Relaxed structures: Al0.0625Ga0.9375N/AlN on AlN(0001)

Each layer is strained to the substrate's lattice, and an alloy is one quasirandom cell.

A superlattice of the two layers (Al25Ga23N48), relaxed in r2SCAN:
96
Lattice="6.204 0 0 -3.102 5.3728 0 0 0 30.5995" pbc="T T T"
N 0 1.791 0.629
N 3.102 1.791 0.629
N -1.551 4.477 0.629
N 1.551 4.477 0.629
Ga 1.551 0.895 1.309
Ga 4.653 0.895 1.309
Ga 0 3.582 1.309
Ga 3.102 3.582 1.31
N 1.551 0.895 3.257
N 4.653 0.895 3.257
N 0 3.582 3.257
N 3.102 3.582 3.261
Ga 0 1.791 3.923
Ga 3.102 1.79 3.927
Ga -1.55 4.478 3.927
Ga 1.55 4.478 3.927
N 0 1.791 5.87
N 3.102 1.788 5.879
N -1.549 4.479 5.879
N 1.548 4.479 5.879
Ga 1.548 0.897 6.548
Ga 4.656 0.897 6.548
Ga 0 3.578 6.548
Ga 3.102 3.582 6.538
N 1.516 0.915 8.504
N 4.688 0.915 8.504
N 0 3.542 8.504
N 3.102 3.582 8.482
Al 0 1.791 9.142
Ga 3.102 1.789 9.147
Ga -1.55 4.478 9.147
Ga 1.549 4.478 9.147
N 0 1.791 11.037
N 3.102 1.791 11.096
N -1.551 4.477 11.096
N 1.551 4.477 11.096
Ga 1.544 0.9 11.751
Ga 4.66 0.9 11.751
Ga 0 3.573 11.751
Ga 3.102 3.582 11.76
N 1.548 0.897 13.704
N 4.656 0.897 13.704
N 0 3.578 13.704
N 3.102 3.582 13.71
Ga 0 1.791 14.384
Ga 3.102 1.79 14.376
Ga -1.55 4.478 14.376
Ga 1.55 4.478 14.376
N 0 1.791 16.341
N 3.102 1.79 16.336
N -1.55 4.478 16.336
N 1.55 4.478 16.336
Al 1.552 0.895 16.927
Al 4.652 0.895 16.927
Al 0 3.583 16.927
Al 3.102 3.582 16.924
N 1.551 0.895 18.814
N 4.653 0.895 18.814
N 0 3.582 18.814
N 3.102 3.582 18.812
Al 0 1.791 19.414
Al 3.102 1.791 19.414
Al -1.551 4.477 19.414
Al 1.551 4.477 19.414
N 0 1.791 21.3
N 3.102 1.791 21.299
N -1.551 4.477 21.299
N 1.551 4.477 21.299
Al 1.551 0.895 21.899
Al 4.653 0.895 21.899
Al 0 3.582 21.899
Al 3.102 3.582 21.899
N 1.551 0.896 23.784
N 4.653 0.896 23.784
N 0 3.582 23.784
N 3.102 3.582 23.784
Al 0 1.791 24.383
Al 3.102 1.791 24.383
Al -1.551 4.477 24.383
Al 1.551 4.477 24.383
N 0 1.791 26.267
N 3.102 1.791 26.267
N -1.551 4.477 26.267
N 1.551 4.477 26.267
Al 1.551 0.895 26.866
Al 4.653 0.895 26.866
Al 0 3.582 26.866
Al 3.102 3.582 26.865
N 1.551 0.895 28.749
N 4.653 0.895 28.749
N 0 3.582 28.749
N 3.102 3.582 28.749
Al 0 1.791 29.346
Al 3.102 1.791 29.345
Al -1.551 4.477 29.345
Al 1.551 4.477 29.345
